Relaxed surfaces of LaCeO2 (R-3m)

Miller indices refer to the conventional cell with roughly a = 3.6 Å, c = 17.8 Å. A slab's termination, or an adsorbate's site, needn't be the most stable one. Unless it was free, the lattice is the bulk crystal's, which may come from another functional.

A (10-14) slab (6 Ce, 6 La and 12 O atoms), relaxed in r2SCAN:
24
Lattice="3.5996 0 0 0 7.1878 0 0 0 28.4676" pbc="T T F"
O 0 3.724 7.813
Ce 1.8 5.397 7.888
La 1.8 1.845 7.962
O 0 7.093 8.007
O 1.8 5.492 10.286
O 1.8 1.736 10.45
La 0 3.594 10.428
Ce 0 0.033 10.452
Ce 1.8 1.808 12.946
La 1.8 5.413 12.938
O 0 0.095 12.956
O 0 3.528 13.049
O 1.8 1.9 15.418
La 0 0.015 15.53
Ce 0 3.62 15.521
O 1.8 5.333 15.512
La 1.8 1.834 18.04
O 0 3.692 18.018
Ce 1.8 5.395 18.016
O 0 7.124 18.181
La 0 3.583 20.505
O 1.8 5.523 20.461
Ce 0 0.031 20.579
O 1.8 1.705 20.655

A (2 1 -3 10) slab (12 Ce, 12 La and 24 O atoms), relaxed in r2SCAN:
48
Lattice="7.1876 0 0 1.8038 9.3505 0 0 0 27.284" pbc="T T F"
O 7.188 7.129 8.129
Ce 5.433 5.776 8.245
La 1.809 5.7 8.297
O 3.724 4.065 8.728
O 7.064 4.162 8.853
Ce 5.379 2.425 9.302
La 1.838 2.426 9.366
O 3.709 0.726 9.715
O 7.093 0.758 9.849
Ce 7.202 8.347 10.099
La 3.626 8.386 10.222
O 1.721 6.644 10.645
O 5.506 6.571 10.552
Ce 7.223 4.849 11.238
La 3.589 4.868 11.209
O 5.489 3.084 11.614
O 1.731 3.133 11.773
La 3.591 1.4 12.222
Ce 7.215 1.387 12.226
O 7.284 8.974 12.53
O 3.537 8.989 12.672
Ce 1.816 7.264 13.123
La 5.405 7.27 13.129
O 7.283 5.528 13.588
O 3.532 5.55 13.696
Ce 1.812 3.814 14.161
La 5.41 3.808 14.155
O 7.278 2.089 14.612
O 3.531 2.104 14.754
Ce 1.797 0.341 15.059
La 5.421 0.327 15.063
O 1.897 7.945 15.511
O 5.326 7.994 15.67
Ce 3.592 6.229 16.046
La 7.226 6.21 16.075
O 1.906 4.434 16.64
O 5.309 4.507 16.733
La 7.189 2.692 17.062
Ce 3.613 2.731 17.185
O 1.919 0.97 17.436
O 5.303 1.002 17.57
La 1.789 8.652 17.919
Ce 5.437 8.653 17.983
O 3.751 6.916 18.43
O 7.09 7.013 18.556
Ce 5.382 5.302 19.04
La 1.818 5.379 18.988
O 3.627 3.949 19.156

A (10-12) slab (12 Ce, 12 La and 24 O atoms), relaxed in r2SCAN:
48
Lattice="3.5996 0 0 0 18.6652 0 0 0 27.3238" pbc="T T F"
O 1.8 7.713 8.152
La 0 9.118 8.218
Ce 1.8 18.511 8.355
O 0 1.401 8.744
O 1.8 10.838 8.775
Ce 0 12.444 9.328
La 1.8 3.093 9.406
O 0 4.893 9.789
O 1.8 14.018 9.869
Ce 1.8 6.525 10.12
La 0 15.883 10.186
O 0 8.214 10.601
O 1.8 17.687 10.642
Ce 0 0.693 11.215
La 1.8 10.057 11.268
O 0 11.88 11.673
O 1.8 2.351 11.793
La 0 4.141 12.247
Ce 1.8 13.493 12.249
O 1.8 6.001 12.569
O 0 15.159 12.639
Ce 0 7.639 13.14
La 1.8 16.955 13.143
O 0 0.11 13.607
O 1.8 9.261 13.717
Ce 1.8 1.732 14.184
La 0 11.081 14.181
O 1.8 12.877 14.685
O 0 3.37 14.755
La 1.8 5.23 15.077
Ce 0 14.543 15.075
O 0 7.02 15.531
O 1.8 16.155 15.651
Ce 1.8 8.678 16.109
La 0 17.978 16.056
O 1.8 1.157 16.723
O 0 10.349 16.682
La 1.8 12.153 17.139
Ce 0 2.846 17.204
O 1.8 4.478 17.535
O 0 14.018 17.455
La 0 6.278 17.918
Ce 1.8 15.592 17.996
O 0 17.198 18.549
O 1.8 7.97 18.58
Ce 0 9.525 18.97
La 1.8 0.252 19.106
O 0 1.658 19.172

A (10-17) slab (12 Ce, 12 La and 24 O atoms, net moment 0.5 μB), relaxed in r2SCAN with the first 20 atoms held:
48
Lattice="7.1983 0 0 -1.8011 9.3429 0 0 0 26.817" pbc="T T F"
O 1.8 6.643 11.171
O 5.399 6.643 11.171
La -0.001 4.853 11.733
La 3.598 4.853 11.733
O 1.797 3.064 12.296
O 5.396 3.064 12.296
Ce 0 1.395 12.711
Ce 3.599 1.395 12.711
O 0 9.069 13.127
O 3.599 9.069 13.127
La 1.798 7.28 13.69
La 5.397 7.28 13.69
O -0.003 5.49 14.252
O 3.596 5.49 14.252
Ce 1.799 3.822 14.668
Ce 5.398 3.822 14.668
O 0.001 2.153 15.084
O 3.6 2.153 15.084
La 1.799 0.364 15.646
La 5.398 0.364 15.646
La 1.799 9.221 7.949
La 5.398 9.221 7.949
O -0.001 7.466 8.344
O 3.598 7.466 8.344
Ce 1.797 5.91 8.879
Ce 5.396 5.911 8.879
O -0.001 4.325 9.244
O 3.599 4.326 9.244
La 1.8 2.525 9.765
La 5.399 2.525 9.765
O 0.002 0.727 10.303
O 3.602 0.728 10.303
Ce 0.002 8.363 10.744
Ce 3.601 8.363 10.744
O 1.797 7.886 16.327
O 5.396 7.886 16.327
Ce -0.002 6.194 16.734
Ce 3.597 6.194 16.734
O 1.797 4.538 17.034
O 5.395 4.538 17.033
La -0.002 2.728 17.506
La 3.597 2.728 17.508
O 1.796 1.028 18.157
O 5.4 1.028 18.156
Ce 1.796 8.742 18.625
Ce 5.396 8.739 18.628
O -0.006 7.353 18.705
O 3.597 7.354 18.704

A (20-25) slab (16 Ce, 16 La and 32 O atoms, net moment 0.2 μB), relaxed in r2SCAN with the first 24 atoms held:
64
Lattice="7.1983 0 0 1.7979 12.8275 0 0 0 26.7219" pbc="T T F"
Ce 1.799 4.785 11.383
Ce 5.398 4.785 11.383
O 3.596 6.459 11.777
O 7.195 6.459 11.777
La 1.798 8.307 12.095
La 5.397 8.307 12.095
O 3.599 10.156 12.414
O 7.198 10.156 12.414
Ce 1.798 11.83 12.808
Ce 5.397 11.83 12.808
O 1.797 0.676 13.202
O 5.396 0.676 13.202
La 3.598 2.525 13.52
La 7.197 2.525 13.52
O 1.8 4.373 13.839
O 5.399 4.373 13.839
Ce 3.598 6.047 14.233
Ce 7.197 6.047 14.233
O 1.796 7.721 14.627
O 5.395 7.721 14.627
La 3.597 9.57 14.945
La 7.196 9.57 14.945
O 1.799 11.418 15.264
O 5.398 11.418 15.264
La 3.602 0.19 7.912
La 7.206 0.184 7.914
O 1.797 1.97 8.163
O 5.404 1.972 8.157
Ce 3.597 3.563 8.58
Ce 7.195 3.56 8.579
O 1.794 5.194 8.937
O 5.405 5.193 8.934
La 3.601 7.029 9.333
La 7.2 7.032 9.335
O 1.799 8.835 9.579
O 5.399 8.835 9.578
Ce 3.6 10.472 9.935
Ce 7.198 10.472 9.934
O 1.799 12.182 10.314
O 5.398 12.184 10.312
La 1.801 1.225 10.669
La 5.4 1.224 10.667
O 3.6 3.118 10.959
O 7.201 3.12 10.955
Ce 1.798 0.255 15.614
Ce 5.398 0.254 15.614
O 3.597 1.924 16.194
O 7.196 1.924 16.194
La 1.796 3.826 16.42
La 5.397 3.826 16.42
O 3.596 5.703 16.679
O 7.196 5.703 16.68
Ce 1.799 7.357 17.027
Ce 5.399 7.357 17.026
O 3.595 8.944 17.51
O 7.195 8.943 17.512
La 1.795 10.752 17.699
La 5.393 10.75 17.696
O 3.599 12.629 17.972
O 7.19 12.628 17.979
Ce 3.597 1.42 18.571
Ce 7.197 1.419 18.573
O 1.8 2.776 18.555
O 5.396 2.775 18.557

A (13-44) slab (14 Ce, 14 La and 28 O atoms), relaxed in r2SCAN:
56
Lattice="7.1878 0 0 0.0213 10.7897 0 0 0 26.7062" pbc="T T F"
Ce 5.42 2.77 7.9
La 1.771 2.724 7.975
O 0.031 8.169 8.247
O 3.593 8.162 8.284
La 3.586 5.897 8.575
Ce 7.192 5.972 8.679
O 1.869 0.591 8.932
O 5.312 0.754 8.91
Ce 1.811 9.066 9.34
La 5.405 9.118 9.305
O 3.715 3.502 9.52
O 7.091 3.607 9.492
O 5.462 6.6 10.283
O 1.743 6.675 10.292
Ce 3.575 1.241 10.489
La 0.018 1.251 10.502
O 0.081 9.521 11.142
O 3.542 9.611 11.118
La 1.808 4.194 11.222
Ce 5.392 4.219 11.243
O 5.316 1.866 12.111
La 3.61 7.171 12.067
Ce 7.194 7.178 12.063
O 1.87 1.754 12.187
O 7.131 4.851 12.943
Ce 1.805 10.158 12.91
La 5.414 10.175 12.909
O 3.662 4.77 12.978
O 1.744 7.825 13.728
Ce 3.6 2.438 13.795
La 7.179 2.42 13.797
O 5.462 7.744 13.763
O 3.515 0.051 14.519
La 1.796 5.424 14.638
Ce 5.4 5.417 14.643
O 0.09 10.73 14.594
La 3.598 8.401 15.484
Ce 7.201 8.376 15.462
O 1.864 2.984 15.588
O 5.325 3.074 15.563
Ce 1.81 0.564 16.217
La 5.367 0.554 16.204
O 3.663 5.92 16.413
O 7.132 5.995 16.423
O 5.503 8.989 17.214
O 1.691 9.093 17.185
Ce 3.595 3.529 17.366
La 7.189 3.477 17.401
O 0.073 1.052 17.796
O 3.515 1.215 17.774
Ce 5.401 6.623 18.027
La 1.82 6.699 18.13
O 1.813 4.433 18.422
O 5.375 4.426 18.459
La 3.634 9.871 18.73
Ce 7.173 9.825 18.806

A (20-25) slab (16 Ce, 16 La and 32 O atoms, net moment 0.3 μB), relaxed in r2SCAN with the first 24 atoms held:
64
Lattice="7.1983 0 0 1.7979 12.8275 0 0 0 27.0406" pbc="T T F"
Ce 1.798 11.83 11.701
Ce 5.397 11.83 11.701
O 1.797 0.676 12.095
O 5.396 0.676 12.095
La 3.598 2.525 12.414
La 7.197 2.525 12.414
O 1.8 4.373 12.733
O 5.399 4.373 12.733
Ce 3.598 6.047 13.126
Ce 7.197 6.047 13.126
O 1.796 7.721 13.52
O 5.395 7.721 13.52
La 3.597 9.57 13.839
La 7.196 9.57 13.839
O 1.799 11.418 14.158
O 5.398 11.418 14.158
Ce 1.799 0.265 14.552
Ce 5.398 0.265 14.552
O 3.596 1.939 14.945
O 7.195 1.939 14.945
La 1.798 3.787 15.264
La 5.397 3.787 15.264
O 3.599 5.636 15.583
O 7.198 5.636 15.583
O 1.802 5.793 8.14
La 3.603 7.211 8.171
La 7.197 7.206 8.169
O 1.791 8.919 8.48
O 5.407 8.993 8.463
Ce 3.607 10.603 8.92
Ce 7.183 10.607 8.918
O 5.405 12.256 9.227
O 1.79 12.246 9.255
La 1.803 1.221 9.65
La 5.399 1.244 9.654
O 3.603 3.06 9.896
O 7.196 3.059 9.898
Ce 1.8 4.702 10.164
Ce 5.397 4.698 10.281
O 3.555 6.414 10.59
O 7.239 6.412 10.586
La 1.798 8.32 11.021
La 5.398 8.289 10.988
O 3.592 10.162 11.307
O 7.206 10.165 11.298
Ce 5.397 7.288 15.926
Ce 1.795 7.328 15.96
O 3.621 8.99 16.475
O 7.172 8.991 16.482
La 1.805 10.898 16.666
La 5.397 10.878 16.75
O 3.629 12.761 17
O 7.163 12.766 16.992
Ce 7.2 1.556 17.348
Ce 3.598 1.584 17.353
O 1.791 3.164 17.827
O 5.4 3.155 17.816
La 3.584 4.984 18.006
La 7.201 4.977 18.013
O 1.796 6.82 18.349
O 5.385 6.875 18.351
Ce 3.632 8.424 18.833
Ce 7.156 8.409 18.837
O 5.4 9.781 18.893

A (10-12) slab (12 Ce, 12 La and 24 O atoms), relaxed in r2SCAN:
48
Lattice="3.5996 0 0 0 18.6652 0 0 0 27.4583" pbc="T T F"
O 0 14.995 8.207
Ce 1.8 16.353 8.288
La 0 7.091 8.41
O 1.8 8.872 8.784
O 0 17.919 8.996
Ce 0 10.37 9.389
La 1.8 1.061 9.456
O 0 2.808 9.822
O 1.8 11.975 9.912
Ce 1.8 4.426 10.244
La 0 13.816 10.259
O 1.8 15.662 10.63
O 0 6.082 10.759
La 1.8 7.926 11.25
Ce 0 17.288 11.351
O 0 9.8 11.705
O 1.8 0.254 11.825
La 0 2.053 12.302
Ce 1.8 11.422 12.325
O 1.8 3.925 12.636
O 0 13.076 12.725
Ce 0 5.547 13.203
La 1.8 14.869 13.242
O 1.8 7.184 13.709
O 0 16.687 13.749
La 0 9.002 14.216
Ce 1.8 18.323 14.255
O 1.8 10.794 14.734
O 0 1.281 14.822
Ce 0 12.449 15.133
La 1.8 3.152 15.156
O 0 4.951 15.634
O 1.8 14.07 15.753
Ce 1.8 6.583 16.108
La 0 15.945 16.208
O 1.8 17.788 16.699
O 0 8.209 16.828
Ce 0 0.78 17.214
La 1.8 10.055 17.2
O 0 11.895 17.546
O 1.8 2.398 17.637
La 0 4.144 18.003
Ce 1.8 13.5 18.069
O 1.8 5.951 18.461
O 0 15 18.674
La 1.8 16.78 19.047
Ce 0 7.518 19.171
O 1.8 8.875 19.252

A (10-12) slab (12 Ce, 12 La and 24 O atoms), relaxed in r2SCAN:
48
Lattice="3.5996 0 0 0 18.6652 0 0 0 28.3703" pbc="T T F"
La 1.8 1.348 7.908
O 0 3.104 8.31
Ce 1.8 4.613 8.884
O 0 6.176 9.471
O 1.8 15.924 9.624
Ce 0 17.274 9.631
La 1.8 8.004 9.88
O 0 9.797 10.23
O 1.8 0.283 10.252
La 0 2.116 10.765
Ce 1.8 11.348 10.78
O 1.8 3.98 11.215
O 0 12.949 11.305
La 1.8 14.817 11.675
Ce 0 5.563 11.838
O 0 16.694 12.062
O 1.8 7.198 12.226
La 0 8.973 12.746
Ce 1.8 18.334 12.682
O 1.8 10.844 13.095
O 0 1.275 13.266
La 1.8 3.131 13.727
Ce 0 12.457 13.724
O 1.8 14.108 14.147
O 0 4.928 14.223
Ce 1.8 6.579 14.647
La 0 15.906 14.643
O 1.8 17.761 15.105
O 0 8.192 15.276
La 1.8 10.064 15.625
Ce 0 0.703 15.689
O 0 11.839 16.145
O 1.8 2.343 16.309
Ce 1.8 13.473 16.533
La 0 4.219 16.695
O 1.8 6.087 17.065
O 0 15.056 17.155
Ce 0 7.688 17.59
La 1.8 16.921 17.606
O 0 0.088 18.119
O 1.8 9.24 18.141
La 0 11.032 18.491
Ce 1.8 1.762 18.739
O 0 3.113 18.747
O 1.8 12.86 18.9
Ce 0 14.423 19.486
O 1.8 15.932 20.06
La 0 17.688 20.463

A (1 0 -1 10) slab (8 Ce, 8 La and 16 O atoms, net moment 1 μB), relaxed in r2SCAN with the first 13 atoms held:
32
Lattice="3.5996 0 0 0 11.9307 0 0 0 28.5784" pbc="T T F"
O 1.8 3.758 11.734
Ce 0 2.178 12.416
La 1.8 8.143 12.416
O 1.8 0.597 13.098
O 0 6.472 13.266
Ce 1.8 4.892 13.948
La 0 10.857 13.948
O 0 3.311 14.63
O 1.8 9.187 14.798
La 1.8 1.641 15.48
Ce 0 7.606 15.48
O 1.8 6.026 16.162
O 0 11.901 16.33
La 0 11.767 7.915
O 1.8 10.098 8.671
La 1.8 2.654 9.339
Ce 0 8.653 9.404
O 1.8 7.187 10.065
O 0 1.059 10.183
La 0 5.49 10.888
Ce 1.8 11.401 10.871
O 0 9.776 11.532
La 0 4.385 16.968
Ce 1.8 10.299 17.067
O 0 8.731 17.681
O 1.8 2.747 17.974
La 1.8 7.052 18.433
Ce 0 1.102 18.725
O 1.8 11.662 18.87
O 0 5.475 19.326
Ce 1.8 3.967 20.108
O 0 2.641 20.445

A (20-25) slab (16 Ce, 16 La and 32 O atoms), relaxed in r2SCAN:
64
Lattice="7.1983 0 0 1.7979 12.8275 0 0 0 27.0406" pbc="T T F"
La 7.199 0.433 7.741
O 1.564 2.042 8.305
O 5.628 2.048 8.299
Ce 3.597 3.432 8.499
Ce 7.193 3.814 8.588
O 5.245 5.181 8.949
O 1.954 5.175 8.962
La 3.6 7.047 9.318
La 7.202 7.089 9.389
O 1.831 8.88 9.636
O 5.372 8.9 9.602
Ce 3.6 10.545 9.895
Ce 7.193 10.523 9.903
O 1.796 12.262 10.191
O 5.4 12.143 10.46
La 1.797 1.236 10.701
La 5.399 1.229 10.697
O 3.602 3.111 10.866
O 7.199 3.106 10.931
Ce 1.789 4.8 11.42
Ce 5.41 4.802 11.416
O 3.595 6.468 11.754
O 7.202 6.484 11.808
La 1.797 8.297 12.136
La 5.4 8.286 12.127
O 3.602 10.178 12.31
O 7.196 10.183 12.326
Ce 1.798 11.848 12.784
Ce 5.396 11.821 12.827
O 1.82 0.671 13.194
O 5.381 0.672 13.194
La 3.597 2.531 13.51
La 7.199 2.518 13.531
O 1.778 4.378 13.847
O 5.415 4.377 13.847
Ce 7.197 6.056 14.214
Ce 3.597 6.029 14.257
O 1.793 7.698 14.731
O 5.398 7.694 14.715
La 3.598 9.58 14.905
La 7.194 9.591 14.914
O 5.391 11.393 15.233
O 1.8 11.41 15.286
Ce 1.808 0.249 15.621
Ce 5.385 0.247 15.625
O 3.596 1.943 16.11
O 7.194 1.938 16.175
La 1.8 3.814 16.339
La 5.396 3.82 16.344
O 7.193 5.733 16.58
O 3.599 5.615 16.85
Ce 1.795 7.332 17.146
Ce 5.4 7.354 17.138
O 3.565 8.996 17.405
O 7.221 8.976 17.439
La 1.795 10.829 17.722
La 5.391 10.787 17.652
O 3.442 12.701 18.08
O 7.348 12.695 18.093
Ce 3.603 1.235 18.452
Ce 7.199 1.617 18.542
O 2.033 3.007 18.735
O 5.168 3.001 18.741
La 3.596 4.614 19.302

A (0001) slab (4 Ce, 4 La and 8 O atoms), relaxed in r2SCAN with the first 8 atoms held:
16
Lattice="3.5996 0 0 0 6.2336 0 0 0 25.8075" pbc="T T F"
O 1.8 1.035 10.562
O 0 4.152 10.562
La 1.8 3.115 12.123
La 0 6.232 12.123
O 0 2.078 13.684
O 1.8 5.195 13.684
Ce 1.8 1.037 15.055
Ce 0 4.154 15.055
O 1.8 3.112 8.213
O 0 6.229 8.213
Ce 0 2.073 9.052
Ce 1.8 5.19 9.052
O 0 0.004 16.411
O 1.8 3.121 16.411
La 0 2.084 17.972
La 1.8 5.2 17.972

A (10-17) slab (12 Ce, 12 La and 24 O atoms), relaxed in r2SCAN:
48
Lattice="7.1983 0 0 -1.8011 9.3429 0 0 0 27.3796" pbc="T T F"
La 1.786 2.028 7.72
O 3.396 0.534 8.559
O 0.224 0.555 8.568
Ce 3.607 8.454 8.717
Ce 0.016 8.078 8.84
O 1.986 6.789 9.262
O 5.25 6.757 9.265
La 3.599 4.908 9.72
La 0.011 4.829 9.821
O 1.837 2.988 10.115
O 5.373 3.101 10.427
Ce 3.609 1.443 10.78
Ce 0.005 1.458 10.796
O 3.606 9.056 11.012
O 0.005 9.048 11.101
La 1.794 7.26 11.773
La 5.414 7.282 11.767
O -0.013 5.502 12.311
O 3.616 5.497 12.264
Ce 1.796 3.83 12.668
Ce 5.399 3.852 12.72
O -0.026 2.17 13.14
O 3.625 2.173 13.118
La 5.4 0.35 13.698
La 1.798 0.378 13.682
O 5.423 7.9 14.239
O 1.772 7.897 14.262
Ce -0.003 6.218 14.66
Ce 3.601 6.24 14.712
O 1.781 4.573 15.116
O 5.409 4.568 15.068
La -0.017 2.788 15.612
La 3.603 2.81 15.606
O 5.392 1.022 16.279
O 1.79 1.015 16.367
Ce 1.787 8.627 16.6
Ce 5.392 8.612 16.583
O 0.024 6.969 16.953
O 3.56 7.082 17.263
La 5.386 5.241 17.559
La 1.797 5.162 17.66
O 0.146 3.313 18.114
O 3.41 3.281 18.118
Ce 5.381 1.993 18.539
Ce 1.79 1.616 18.662
O 3.803 0.194 18.821
O 6.974 0.172 18.812
La 3.611 8.042 19.659
